Relaxed structures from a DFT study of Si on S's site in free-standing monolayer 2H-WS2

They can include metastable forms and reference structures, such as a clean host or a free molecule. Learned potentials proposed many of the starting structures, and made any amorphous part.

A slab (S71SiW36, charge -1, net moment 1 μB), relaxed in HSE06:
108
Lattice="18.9535 0 0 -9.4768 16.4142 0 0 0 19" pbc="T T F"
S 3.182 1.807 7.921
S 6.326 1.819 7.934
S 9.477 1.821 7.939
S 12.628 1.819 7.936
S 15.772 1.807 7.923
S -1.576 4.588 7.922
S 1.576 4.588 7.922
S 4.739 4.56 7.934
S 7.898 4.558 7.937
S 11.056 4.558 7.937
S 14.214 4.56 7.935
S -3.159 7.304 7.935
S 0 7.305 7.937
S 3.159 7.304 7.935
S 6.317 7.297 7.937
S 9.477 7.295 7.938
S 12.637 7.296 7.937
S -4.736 10.032 7.939
S -1.578 10.035 7.939
S 1.579 10.035 7.939
S 4.736 10.032 7.939
S 7.896 10.031 7.937
S 11.058 10.031 7.937
S -6.31 12.762 7.935
S -3.154 12.765 7.939
S 0 12.766 7.941
S 3.155 12.765 7.94
S 6.31 12.762 7.935
S 9.477 12.766 7.934
S -7.871 15.491 7.922
S -4.729 15.497 7.936
S -1.576 15.499 7.939
S 1.577 15.499 7.94
S 4.73 15.497 7.938
S 7.871 15.491 7.922
S 0 1.824 7.961
W 4.746 2.73 9.486
W 7.899 2.734 9.495
W 11.055 2.734 9.496
W 14.208 2.73 9.488
W 1.615 2.756 9.476
W 17.339 2.756 9.477
W -3.158 5.48 9.487
W 0 5.482 9.491
W 3.158 5.48 9.487
W 6.318 5.472 9.492
W 9.477 5.471 9.495
W 12.635 5.472 9.493
W -4.738 8.209 9.496
W -1.58 8.213 9.496
W 1.58 8.213 9.496
W 4.738 8.209 9.496
W 7.897 8.207 9.495
W 11.057 8.207 9.495
W -6.315 10.942 9.496
W -3.157 10.944 9.498
W 0 10.945 9.499
W 3.157 10.944 9.499
W 6.316 10.942 9.496
W 9.477 10.942 9.493
W -7.889 13.675 9.486
W -4.733 13.675 9.495
W -1.578 13.677 9.499
W 1.578 13.677 9.499
W 4.733 13.675 9.497
W 7.89 13.675 9.487
W -6.309 16.409 9.49
W -3.153 16.411 9.495
W 0 16.412 9.498
W 3.153 16.411 9.497
W 6.309 16.409 9.491
W 9.477 16.373 9.476
S 3.16 1.822 11.047
S 15.794 1.823 11.048
S -1.578 4.561 11.048
S 1.579 4.561 11.048
S 4.736 4.558 11.043
S 14.218 4.558 11.045
S 9.477 12.77 11.044
S -7.895 15.503 11.047
S 7.896 15.502 11.048
Si 0.001 1.823 11.079
S 6.318 1.823 11.052
S 9.477 1.823 11.055
S 12.635 1.823 11.053
S 7.896 4.559 11.051
S 11.057 4.56 11.052
S -3.158 7.296 11.053
S 0 7.299 11.052
S 3.158 7.296 11.052
S 6.318 7.294 11.051
S 9.477 7.295 11.052
S 12.636 7.294 11.052
S -4.738 10.031 11.054
S -1.579 10.033 11.057
S 1.579 10.032 11.057
S 4.738 10.031 11.055
S 7.898 10.032 11.052
S 11.056 10.032 11.052
S -6.316 12.767 11.052
S -3.157 12.766 11.057
S 0 12.766 11.058
S 3.157 12.766 11.058
S 6.317 12.767 11.053
S -4.735 15.5 11.051
S -1.578 15.501 11.057
S 1.578 15.501 11.057
S 4.735 15.5 11.052

A slab (S71SiW36, charge -2), relaxed in r2SCAN+rVV10:
108
Lattice="19.0199 0 0 -9.5099 16.4717 0 0 0 19" pbc="T T F"
S 0.001 1.83 7.816
S 3.179 1.817 7.826
S 6.345 1.823 7.84
S 9.511 1.826 7.846
S 12.676 1.823 7.84
S 15.842 1.817 7.826
S -1.578 4.589 7.826
S 1.579 4.589 7.827
S 4.754 4.574 7.837
S 7.925 4.572 7.845
S 11.095 4.572 7.845
S 14.267 4.574 7.837
S -3.166 7.327 7.84
S 0.001 7.328 7.839
S 3.167 7.327 7.84
S 6.338 7.322 7.845
S 9.51 7.32 7.846
S 12.683 7.322 7.845
S -4.751 10.068 7.846
S -1.582 10.07 7.847
S 1.584 10.071 7.847
S 4.752 10.068 7.847
S 7.923 10.067 7.845
S 11.098 10.067 7.845
S -6.331 12.81 7.84
S -3.164 12.81 7.847
S 0.001 12.811 7.85
S 3.165 12.81 7.847
S 6.332 12.81 7.84
S 9.511 12.813 7.837
S -7.91 15.555 7.826
S -4.748 15.553 7.838
S -1.581 15.552 7.847
S 1.582 15.552 7.847
S 4.749 15.552 7.839
S 7.909 15.555 7.826
W 0 0.017 9.381
W 3.173 -0.002 9.394
W 15.848 -0.002 9.394
W -1.569 2.737 9.381
W 1.571 2.736 9.381
W 4.755 2.739 9.392
W 7.925 2.74 9.407
W 11.097 2.741 9.406
W 14.266 2.739 9.391
W -3.164 5.492 9.391
W 0 5.493 9.394
W 3.165 5.492 9.392
W 6.337 5.488 9.403
W 9.51 5.488 9.407
W 12.684 5.488 9.402
W -4.75 8.237 9.406
W -1.582 8.24 9.405
W 1.583 8.24 9.405
W 4.751 8.237 9.407
W 7.924 8.236 9.407
W 11.097 8.237 9.407
W -6.336 10.984 9.406
W -3.167 10.982 9.41
W 0.001 10.983 9.412
W 3.168 10.982 9.411
W 6.337 10.984 9.406
W 9.51 10.985 9.402
W -7.919 13.73 9.391
W -4.749 13.726 9.404
W -1.583 13.725 9.412
W 1.584 13.725 9.412
W 4.751 13.726 9.405
W 7.921 13.729 9.392
W -3.167 16.467 9.405
W 0 16.468 9.41
W 3.168 16.467 9.405
S 3.144 1.832 10.952
S 6.332 1.827 10.965
S 9.511 1.829 10.97
S 12.69 1.828 10.964
S 15.878 1.834 10.952
S -1.574 4.55 10.952
S 1.574 4.55 10.952
S 4.743 4.568 10.955
S 7.922 4.573 10.967
S 11.099 4.573 10.966
S 14.277 4.568 10.954
S -3.163 7.314 10.964
S 0 7.315 10.964
S 3.164 7.313 10.965
S 6.337 7.318 10.967
S 9.511 7.32 10.968
S 12.684 7.318 10.966
S -4.753 10.066 10.969
S -1.584 10.065 10.972
S 1.585 10.065 10.973
S 4.755 10.066 10.97
S 7.926 10.07 10.966
S 11.095 10.07 10.966
S -6.342 12.82 10.964
S -3.17 12.812 10.972
S 0.001 12.811 10.976
S 3.171 12.812 10.973
S 6.343 12.82 10.964
S 9.511 12.825 10.954
S -7.941 15.578 10.951
S -4.76 15.559 10.964
S -1.586 15.556 10.972
S 1.587 15.556 10.973
S 4.761 15.559 10.964
S 7.941 15.578 10.952
Si 0 1.829 11.184

A slab (S71SiW36, charge -2, net moment 2 μB), relaxed in r2SCAN+rVV10:
108
Lattice="19.0199 0 0 -9.5099 16.4717 0 0 0 19" pbc="T T F"
S 3.188 1.812 7.922
S 6.347 1.826 7.931
S 9.51 1.829 7.935
S 12.674 1.826 7.931
S 15.833 1.813 7.922
S -1.58 4.599 7.921
S 1.581 4.599 7.92
S 4.754 4.575 7.93
S 7.925 4.573 7.933
S 11.096 4.573 7.933
S 14.267 4.575 7.93
S -3.168 7.327 7.932
S 0 7.33 7.932
S 3.169 7.327 7.932
S 6.34 7.321 7.933
S 9.51 7.321 7.933
S 12.681 7.32 7.933
S -4.753 10.068 7.935
S -1.584 10.069 7.935
S 1.586 10.069 7.935
S 4.754 10.067 7.935
S 7.924 10.066 7.933
S 11.097 10.066 7.933
S -6.334 12.807 7.931
S -3.165 12.809 7.936
S 0 12.812 7.937
S 3.167 12.809 7.936
S 6.335 12.808 7.932
S 9.51 12.814 7.932
S -7.901 15.548 7.92
S 7.902 15.548 7.919
S -4.746 15.552 7.933
S -1.582 15.553 7.935
S 1.584 15.553 7.935
S 4.747 15.553 7.933
S 0 1.83 7.961
W 6.346 -0.001 9.494
W 12.675 -0.001 9.494
W 4.761 2.74 9.486
W 7.925 2.743 9.493
W 11.096 2.743 9.494
W 14.26 2.74 9.486
W 1.616 2.764 9.482
W 17.405 2.764 9.482
W -3.168 5.496 9.486
W 0.001 5.5 9.491
W 3.168 5.496 9.486
W 6.339 5.489 9.491
W 9.51 5.49 9.492
W 12.682 5.489 9.491
W -4.753 8.237 9.494
W -1.584 8.241 9.494
W 1.584 8.241 9.494
W 4.754 8.238 9.493
W 7.925 8.236 9.492
W 11.096 8.236 9.492
W -6.338 10.981 9.494
W -3.169 10.98 9.496
W 0 10.982 9.497
W 3.17 10.98 9.496
W 6.339 10.981 9.493
W 9.51 10.98 9.491
W -7.916 13.727 9.486
W -4.751 13.723 9.494
W -1.584 13.726 9.497
W 1.585 13.726 9.497
W 4.751 13.724 9.494
W 7.917 13.727 9.486
W 9.51 16.434 9.482
W -6.331 16.463 9.491
W 0.001 16.469 9.496
W 6.333 16.463 9.491
S 4.752 4.574 11.046
S 14.268 4.574 11.047
S 9.51 12.816 11.044
Si 0.001 1.83 11.081
S 3.171 1.826 11.05
S 6.341 1.829 11.053
S 9.51 1.831 11.054
S 12.68 1.829 11.054
S 15.85 1.826 11.051
S -1.583 4.578 11.052
S 1.584 4.578 11.052
S 7.923 4.575 11.051
S 11.097 4.575 11.051
S -3.168 7.32 11.052
S 0 7.326 11.054
S 3.169 7.32 11.052
S 6.341 7.319 11.051
S 9.51 7.321 11.051
S 12.68 7.319 11.051
S -4.755 10.066 11.054
S -1.585 10.067 11.057
S 1.586 10.067 11.057
S 4.756 10.066 11.054
S 7.926 10.066 11.051
S 11.095 10.066 11.051
S -6.34 12.811 11.053
S -3.168 12.81 11.056
S 0 12.812 11.057
S 3.169 12.809 11.057
S 6.34 12.811 11.053
S -7.921 15.557 11.053
S -4.749 15.554 11.053
S -1.584 15.555 11.057
S 1.585 15.555 11.057
S 4.751 15.555 11.053
S 7.922 15.556 11.053

A slab (S71SiW36, charge -2), relaxed in HSE06:
108
Lattice="18.9535 0 0 -9.4768 16.4142 0 0 0 19" pbc="T T F"
S 0 1.824 7.818
S 3.17 1.81 7.828
S 6.323 1.818 7.844
S 12.631 1.817 7.844
S 15.783 1.81 7.828
S -1.573 4.577 7.828
S 1.573 4.576 7.829
S 4.738 4.559 7.842
S 7.897 4.557 7.849
S 11.056 4.557 7.849
S 14.216 4.559 7.842
S -3.156 7.302 7.844
S 0 7.303 7.843
S 3.156 7.302 7.844
S 6.316 7.297 7.849
S 12.638 7.296 7.849
S -1.577 10.035 7.85
S 1.578 10.035 7.85
S 7.895 10.032 7.849
S 11.058 10.032 7.849
S -6.31 12.765 7.844
S -3.154 12.766 7.85
S 3.154 12.766 7.85
S 6.31 12.765 7.844
S 9.477 12.767 7.842
S -7.879 15.499 7.828
S -4.732 15.499 7.843
S -1.576 15.498 7.85
S 1.576 15.498 7.85
S 4.732 15.498 7.843
S 7.879 15.499 7.829
S 9.477 1.82 7.85
S 9.477 7.295 7.851
S -4.735 10.032 7.85
S 4.735 10.033 7.85
S 0 12.766 7.852
W 0 0.011 9.374
W 3.162 -0.001 9.393
W 15.792 -0.002 9.393
W -1.57 2.73 9.374
W 1.57 2.73 9.375
W 4.738 2.73 9.392
W 7.897 2.731 9.406
W 11.057 2.731 9.406
W 14.216 2.73 9.392
W -3.154 5.473 9.392
W 0 5.474 9.393
W 3.154 5.474 9.392
W 6.315 5.47 9.402
W 9.477 5.47 9.407
W 12.639 5.47 9.402
W -4.734 8.208 9.406
W -1.577 8.211 9.404
W 1.577 8.211 9.404
W 4.735 8.209 9.406
W 7.896 8.208 9.407
W 11.058 8.208 9.407
W -6.314 10.945 9.406
W -3.156 10.944 9.409
W 0 10.945 9.41
W 3.157 10.944 9.409
W 6.315 10.945 9.406
W 9.477 10.946 9.403
W -7.892 13.682 9.392
W -4.733 13.678 9.404
W -1.577 13.677 9.41
W 1.578 13.677 9.41
W 4.734 13.678 9.404
W 7.893 13.681 9.392
W -3.156 16.41 9.404
W 0 16.411 9.409
W 3.156 16.41 9.404
S 3.13 1.827 10.946
S 15.824 1.828 10.946
S -1.568 4.533 10.946
S 1.568 4.533 10.946
S 4.727 4.553 10.95
S 14.227 4.553 10.95
S 9.477 12.78 10.95
S -7.914 15.525 10.945
S 7.915 15.526 10.946
S 6.309 1.822 10.959
S 9.477 1.822 10.964
S 12.645 1.822 10.959
S 7.893 4.557 10.961
S 11.06 4.557 10.961
S -3.152 7.288 10.959
S 0 7.289 10.958
S 3.153 7.288 10.96
S 6.314 7.293 10.962
S 9.477 7.295 10.963
S 12.639 7.293 10.961
S -4.737 10.031 10.964
S -1.578 10.03 10.966
S 1.579 10.03 10.967
S 4.738 10.032 10.965
S 7.898 10.035 10.962
S 11.056 10.035 10.961
S -6.32 12.775 10.959
S -3.159 12.768 10.966
S 0 12.766 10.969
S 3.159 12.768 10.967
S 6.321 12.775 10.96
S -4.744 15.505 10.958
S -1.581 15.502 10.966
S 1.58 15.502 10.966
S 4.744 15.505 10.958
Si 0 1.823 11.182

A slab (S71SiW36, charge +1, net moment 1 μB), relaxed in HSE06:
108
Lattice="18.9535 0 0 -9.4768 16.4142 0 0 0 19" pbc="T T F"
S 3.197 1.806 7.935
S 6.331 1.822 7.933
S 9.478 1.822 7.928
S 12.619 1.82 7.929
S 15.75 1.811 7.922
S -1.586 4.592 7.936
S 1.584 4.603 7.933
S 4.749 4.565 7.936
S 7.902 4.559 7.927
S 11.052 4.562 7.926
S 14.21 4.566 7.937
S -3.164 7.31 7.933
S 0 7.304 7.943
S 3.164 7.308 7.933
S 6.32 7.3 7.927
S 9.48 7.297 7.925
S 12.635 7.297 7.929
S -4.734 10.034 7.931
S -1.58 10.032 7.935
S 1.576 10.035 7.932
S 4.737 10.033 7.928
S 7.897 10.027 7.926
S 11.058 10.03 7.929
S -6.308 12.755 7.934
S -3.158 12.767 7.935
S 0 12.767 7.932
S 3.153 12.763 7.929
S 6.306 12.755 7.93
S 9.479 12.759 7.938
S -7.873 15.481 7.939
S -4.731 15.498 7.944
S -1.578 15.498 7.933
S 1.573 15.5 7.93
S 4.733 15.5 7.942
S 7.863 15.47 7.922
S 0.006 1.827 8.077
W 6.329 -0.001 9.497
W 9.475 0 9.491
W 4.764 2.737 9.496
W 7.907 2.735 9.49
W 11.049 2.738 9.489
W 14.187 2.733 9.492
W 1.703 2.811 9.513
W 17.248 2.787 9.503
W -3.167 5.497 9.496
W 0.004 5.491 9.51
W 3.173 5.493 9.495
W 6.328 5.478 9.488
W 9.476 5.475 9.486
W 12.626 5.475 9.488
W -4.743 8.215 9.492
W -1.585 8.214 9.498
W 1.584 8.219 9.496
W 4.743 8.216 9.489
W 7.901 8.205 9.486
W 11.056 8.208 9.487
W -6.313 10.935 9.493
W -3.157 10.944 9.494
W -0.001 10.947 9.493
W 3.157 10.942 9.49
W 6.316 10.936 9.489
W 9.474 10.933 9.489
W -7.88 13.659 9.497
W -4.736 13.671 9.499
W -1.577 13.676 9.494
W 1.578 13.678 9.491
W 4.728 13.667 9.492
W 7.881 13.656 9.492
W 9.455 16.279 9.505
W -6.297 16.406 9.511
W 3.144 16.412 9.492
W 6.314 16.412 9.502
Si 0.015 1.831 10.846
S 7.905 4.562 11.047
S 11.049 4.563 11.048
S 14.199 4.568 11.048
S 6.323 7.301 11.047
S 9.479 7.296 11.046
S 12.63 7.297 11.048
S 7.896 10.023 11.048
S 11.055 10.026 11.049
S 9.476 12.748 11.049
S 4.725 15.495 11.049
S 3.216 1.818 11.077
S 6.338 1.825 11.055
S 9.479 1.824 11.051
S 12.614 1.82 11.052
S 15.738 1.817 11.074
S -1.601 4.597 11.068
S 1.602 4.615 11.078
S 4.76 4.572 11.051
S -3.17 7.314 11.058
S 0.002 7.317 11.059
S 3.17 7.313 11.054
S -4.736 10.032 11.055
S -1.579 10.036 11.055
S 1.579 10.039 11.054
S 4.739 10.033 11.051
S -6.308 12.748 11.059
S 6.303 12.75 11.052
S -3.154 12.765 11.055
S 0.002 12.768 11.053
S 3.152 12.762 11.053
S -7.876 15.465 11.068
S -4.718 15.493 11.061
S -1.573 15.498 11.055
S 1.572 15.499 11.053
S 7.861 15.457 11.075

A slab (S71SiW36, charge -1, net moment 1 μB), relaxed in HSE06:
108
Lattice="18.9535 0 0 -9.4768 16.4142 0 0 0 19" pbc="T T F"
S 3.181 1.807 7.921
S 6.325 1.819 7.933
S 9.477 1.821 7.936
S 12.629 1.819 7.933
S 15.773 1.807 7.922
S -1.576 4.587 7.922
S 1.576 4.587 7.922
S 4.739 4.56 7.933
S 7.898 4.558 7.935
S 11.056 4.558 7.935
S 14.215 4.559 7.933
S -3.159 7.303 7.933
S 0 7.305 7.935
S 3.159 7.303 7.933
S 6.317 7.296 7.935
S 9.477 7.295 7.935
S 12.637 7.296 7.935
S -4.736 10.032 7.936
S -1.578 10.035 7.937
S 1.579 10.035 7.937
S 4.736 10.032 7.936
S 7.896 10.031 7.935
S 11.058 10.031 7.935
S -6.31 12.762 7.933
S -3.155 12.765 7.937
S 0 12.767 7.939
S 3.155 12.765 7.937
S 6.311 12.762 7.933
S 9.477 12.766 7.933
S -7.872 15.492 7.922
S -4.73 15.497 7.935
S -1.576 15.499 7.937
S 1.576 15.499 7.937
S 4.73 15.497 7.935
S 7.872 15.492 7.922
S 0 1.824 7.96
W 4.745 2.73 9.486
W 7.899 2.734 9.493
W 11.055 2.734 9.493
W 14.209 2.73 9.486
W 1.614 2.755 9.476
W 17.34 2.756 9.477
W -3.158 5.48 9.486
W 0 5.482 9.49
W 3.158 5.48 9.486
W 6.318 5.471 9.49
W 9.477 5.471 9.492
W 12.636 5.472 9.49
W -4.738 8.209 9.493
W -1.58 8.213 9.494
W 1.58 8.213 9.494
W 4.738 8.209 9.493
W 7.897 8.207 9.492
W 11.057 8.207 9.492
W -6.315 10.942 9.493
W -3.157 10.944 9.496
W 0 10.945 9.497
W 3.157 10.944 9.496
W 6.316 10.942 9.493
W 9.477 10.942 9.49
W -7.889 13.675 9.486
W -4.733 13.675 9.494
W -1.578 13.677 9.497
W 1.578 13.677 9.497
W 4.733 13.675 9.494
W 7.89 13.675 9.486
W -6.308 16.409 9.49
W -3.153 16.411 9.494
W 0 16.412 9.496
W 3.153 16.411 9.494
W 6.309 16.409 9.49
W 9.477 16.375 9.477
S 3.16 1.822 11.047
S 15.794 1.822 11.047
S -1.578 4.561 11.047
S 1.579 4.561 11.047
S 4.736 4.558 11.043
S 7.897 4.56 11.049
S 11.057 4.56 11.049
S 14.217 4.558 11.043
S 6.318 7.294 11.049
S 9.477 7.295 11.049
S 12.636 7.294 11.049
S 7.898 10.031 11.049
S 11.056 10.031 11.049
S 9.477 12.769 11.043
S -7.895 15.502 11.047
S -4.734 15.5 11.05
S 7.896 15.502 11.047
Si 0.001 1.824 11.079
S 6.319 1.823 11.05
S 9.477 1.823 11.052
S 12.635 1.823 11.05
S -3.158 7.296 11.05
S 0 7.3 11.05
S 3.159 7.296 11.05
S -4.738 10.031 11.052
S -1.579 10.033 11.055
S 1.579 10.033 11.055
S 4.738 10.031 11.052
S -6.316 12.766 11.05
S -3.157 12.766 11.055
S 0 12.767 11.056
S 3.157 12.766 11.055
S 6.317 12.766 11.05
S -1.578 15.501 11.055
S 1.578 15.501 11.055
S 4.734 15.5 11.05

A slab (S71SiW36, charge -1, net moment 1 μB), relaxed in HSE06:
108
Lattice="18.9535 0 0 -9.4768 16.4142 0 0 0 19" pbc="T T F"
S 3.183 1.807 7.922
S 6.327 1.82 7.937
S 9.477 1.821 7.943
S 12.627 1.819 7.939
S 15.77 1.807 7.924
S -1.577 4.589 7.924
S 1.576 4.589 7.923
S 4.74 4.561 7.937
S 7.898 4.559 7.94
S 11.055 4.558 7.941
S 14.214 4.561 7.938
S -3.159 7.305 7.939
S 0 7.307 7.94
S 3.159 7.306 7.938
S 6.317 7.297 7.941
S 9.477 7.295 7.942
S 12.636 7.297 7.941
S -4.736 10.032 7.943
S -1.578 10.036 7.944
S 1.578 10.036 7.944
S 4.735 10.033 7.944
S 7.895 10.031 7.941
S 11.058 10.031 7.94
S -6.31 12.761 7.937
S -3.154 12.765 7.943
S 0 12.767 7.946
S 3.154 12.765 7.945
S 6.309 12.762 7.939
S 9.476 12.765 7.937
S -7.871 15.491 7.922
S -4.728 15.497 7.939
S -1.575 15.499 7.943
S 1.576 15.499 7.944
S 4.728 15.497 7.941
S 7.87 15.491 7.923
S 0 1.824 7.962
W 4.745 2.731 9.488
W 7.899 2.734 9.499
W 11.055 2.734 9.5
W 14.208 2.731 9.49
W 1.616 2.757 9.476
W 17.338 2.757 9.476
W -3.158 5.481 9.49
W 0 5.482 9.492
W 3.158 5.481 9.489
W 6.318 5.472 9.496
W 9.477 5.471 9.499
W 12.635 5.472 9.497
W -4.738 8.21 9.5
W -1.58 8.214 9.5
W 1.58 8.214 9.5
W 4.738 8.21 9.5
W 7.897 8.208 9.499
W 11.057 8.208 9.499
W -6.316 10.943 9.499
W -3.157 10.944 9.503
W 0 10.945 9.505
W 3.157 10.944 9.504
W 6.316 10.943 9.5
W 9.477 10.943 9.496
W -7.889 13.675 9.489
W -4.733 13.675 9.499
W -1.578 13.678 9.504
W 1.578 13.678 9.505
W 4.733 13.675 9.5
W 7.889 13.675 9.489
W -6.309 16.409 9.491
W -3.153 16.412 9.499
W 0 16.412 9.503
W 3.153 16.412 9.5
W 6.309 16.409 9.493
W 9.477 16.373 9.476
S 3.159 1.822 11.048
S 15.795 1.823 11.05
S -1.578 4.56 11.05
S 1.578 4.56 11.049
S 4.735 4.558 11.046
S 14.218 4.558 11.048
S 9.477 12.771 11.047
S -7.896 15.503 11.048
S 7.896 15.503 11.049
Si 0 1.824 11.078
S 6.317 1.823 11.055
S 9.476 1.824 11.059
S 12.636 1.823 11.056
S 7.896 4.56 11.055
S 11.057 4.56 11.056
S -3.158 7.296 11.056
S 0 7.299 11.055
S 3.158 7.295 11.056
S 6.317 7.294 11.056
S 9.477 7.296 11.056
S 12.636 7.295 11.056
S -4.739 10.032 11.059
S -1.58 10.032 11.062
S 1.579 10.032 11.062
S 4.738 10.031 11.059
S 7.898 10.032 11.056
S 11.055 10.032 11.055
S -6.317 12.768 11.055
S -3.158 12.767 11.061
S 0 12.767 11.063
S 3.158 12.766 11.062
S 6.318 12.767 11.056
S -4.736 15.501 11.053
S -1.579 15.502 11.061
S 1.578 15.502 11.062
S 4.736 15.501 11.055

A slab (S71SiW36, charge -2), relaxed in HSE06:
108
Lattice="18.9535 0 0 -9.4768 16.4142 0 0 0 19" pbc="T T F"
S 0 1.824 7.818
S 3.171 1.809 7.829
S 6.324 1.818 7.847
S 12.631 1.818 7.847
S 15.783 1.809 7.829
S -1.573 4.577 7.829
S 1.573 4.577 7.829
S 4.739 4.559 7.844
S 14.215 4.559 7.844
S -3.156 7.303 7.847
S 0 7.304 7.845
S 3.157 7.303 7.847
S -6.31 12.765 7.847
S 6.31 12.765 7.847
S 9.477 12.766 7.844
S -7.879 15.499 7.829
S -4.731 15.498 7.845
S 4.731 15.498 7.846
S 7.879 15.499 7.829
S 9.477 1.82 7.854
S 7.898 4.557 7.853
S 11.056 4.557 7.853
S 6.316 7.297 7.853
S 9.477 7.295 7.855
S 12.638 7.297 7.853
S -4.735 10.032 7.854
S -1.577 10.036 7.854
S 1.578 10.036 7.854
S 4.736 10.033 7.854
S 7.895 10.032 7.853
S 11.059 10.032 7.853
S -3.153 12.765 7.854
S 0 12.766 7.857
S 3.154 12.766 7.855
S -1.576 15.498 7.854
S 1.576 15.498 7.855
W 0 0.011 9.375
W -1.569 2.73 9.375
W 1.57 2.729 9.375
W 4.738 2.73 9.393
W 7.897 2.732 9.41
W 11.057 2.732 9.41
W 14.216 2.73 9.394
W -3.154 5.474 9.394
W 0 5.475 9.394
W 3.154 5.474 9.394
W 6.315 5.47 9.406
W 9.477 5.47 9.411
W 12.639 5.47 9.406
W -4.734 8.208 9.41
W -1.577 8.211 9.407
W 1.578 8.211 9.407
W 4.735 8.208 9.41
W 7.896 8.208 9.411
W 11.058 8.208 9.411
W -6.315 10.945 9.41
W -3.156 10.944 9.413
W 0 10.945 9.415
W 3.157 10.944 9.413
W 6.315 10.945 9.41
W 9.477 10.946 9.406
W -7.893 13.681 9.394
W -4.734 13.678 9.407
W -1.577 13.677 9.415
W 1.578 13.677 9.415
W 4.734 13.678 9.408
W 7.893 13.681 9.394
W -6.315 16.413 9.394
W -3.156 16.41 9.407
W 0 16.411 9.413
W 3.157 16.41 9.408
W 6.315 16.412 9.394
S 3.13 1.827 10.947
S 15.824 1.827 10.947
S -1.568 4.532 10.947
S 1.568 4.532 10.947
S -7.915 15.526 10.947
S 7.915 15.526 10.947
S 6.308 1.822 10.962
S 9.477 1.823 10.969
S 12.646 1.822 10.963
S 4.726 4.552 10.952
S 7.893 4.557 10.966
S 11.061 4.558 10.966
S 14.228 4.552 10.952
S -3.152 7.287 10.963
S 0 7.288 10.961
S 3.153 7.287 10.962
S 6.314 7.292 10.966
S 9.477 7.295 10.967
S 12.64 7.293 10.966
S -4.737 10.031 10.969
S -1.579 10.029 10.971
S 1.579 10.029 10.971
S 4.738 10.031 10.969
S 7.898 10.035 10.966
S 11.056 10.035 10.966
S -6.321 12.776 10.962
S -3.16 12.768 10.971
S 0 12.766 10.974
S 3.16 12.768 10.971
S 6.322 12.776 10.963
S 9.477 12.781 10.952
S -4.745 15.506 10.96
S -1.581 15.502 10.971
S 1.581 15.502 10.971
S 4.745 15.506 10.961
Si 0 1.824 11.182

A slab (S71SiW36, charge +1, net moment 3 μB), relaxed in rev-vdW-DF2:
108
Lattice="19.0394 0 0 -9.5197 16.4886 0 0 0 19" pbc="T T F"
S 0 1.832 7.867
S 3.186 1.831 7.855
S 6.352 1.831 7.869
S 9.52 1.832 7.87
S 12.688 1.831 7.868
S 15.854 1.831 7.855
S -1.592 4.592 7.856
S 1.592 4.592 7.856
S 4.764 4.583 7.87
S 7.935 4.58 7.868
S 11.105 4.58 7.868
S 14.275 4.583 7.869
S -3.175 7.334 7.869
S 0 7.33 7.874
S 3.175 7.334 7.869
S 6.348 7.33 7.868
S 9.52 7.328 7.868
S 12.692 7.33 7.868
S -4.759 10.077 7.87
S -1.586 10.078 7.869
S 1.587 10.077 7.869
S 4.76 10.076 7.87
S 7.933 10.075 7.868
S 11.107 10.075 7.868
S -6.343 12.82 7.869
S -3.172 12.824 7.869
S 0 12.824 7.872
S 3.172 12.824 7.869
S 6.343 12.82 7.868
S 9.52 12.819 7.869
S -7.925 15.562 7.855
S -4.758 15.572 7.873
S -1.585 15.572 7.869
S 1.586 15.572 7.869
S 4.759 15.572 7.873
S 7.925 15.562 7.855
W 3.167 0.005 9.441
W 6.351 0.001 9.447
W 9.52 -0.001 9.446
W 12.689 0.001 9.446
W 15.873 0.004 9.441
W 4.765 2.749 9.444
W 7.935 2.749 9.446
W 11.105 2.749 9.446
W 14.275 2.748 9.443
W 1.595 2.753 9.428
W 17.444 2.752 9.427
W -3.176 5.5 9.443
W 0 5.488 9.442
W 3.176 5.5 9.444
W 6.351 5.499 9.444
W 9.52 5.497 9.445
W 12.689 5.499 9.444
W -4.761 8.245 9.447
W -1.589 8.248 9.447
W 1.59 8.248 9.447
W 4.761 8.245 9.447
W 7.934 8.244 9.445
W 11.106 8.244 9.445
W -6.346 10.991 9.446
W -3.172 10.993 9.447
W 0 10.991 9.447
W 3.173 10.993 9.447
W 6.346 10.991 9.446
W 9.52 10.988 9.444
W -7.931 13.736 9.443
W -4.758 13.736 9.446
W -1.587 13.741 9.447
W 1.588 13.741 9.447
W 4.759 13.736 9.446
W 7.931 13.736 9.443
W 9.519 16.479 9.427
S 3.175 1.831 11.018
S 6.35 1.832 11.023
S 9.52 1.832 11.023
S 12.69 1.832 11.022
S 15.865 1.831 11.017
S -1.586 4.581 11.017
S 1.586 4.581 11.018
S 4.765 4.583 11.019
S 7.935 4.581 11.022
S 11.105 4.581 11.022
S 14.275 4.583 11.019
S -3.174 7.331 11.023
S 0 7.324 11.018
S 3.175 7.331 11.023
S 6.349 7.329 11.022
S 9.52 7.328 11.022
S 12.691 7.329 11.022
S -4.76 10.076 11.023
S -1.586 10.078 11.025
S 1.586 10.078 11.025
S 4.76 10.077 11.023
S 7.934 10.075 11.022
S 11.106 10.075 11.022
S -6.345 12.822 11.022
S -3.172 12.824 11.024
S 0 12.824 11.022
S 3.172 12.825 11.024
S 6.345 12.822 11.022
S 9.52 12.819 11.019
S -7.932 15.573 11.017
S -4.764 15.575 11.018
S -1.586 15.571 11.024
S 1.586 15.571 11.024
S 4.764 15.575 11.017
S 7.932 15.572 11.017
Si 0 1.833 11.145
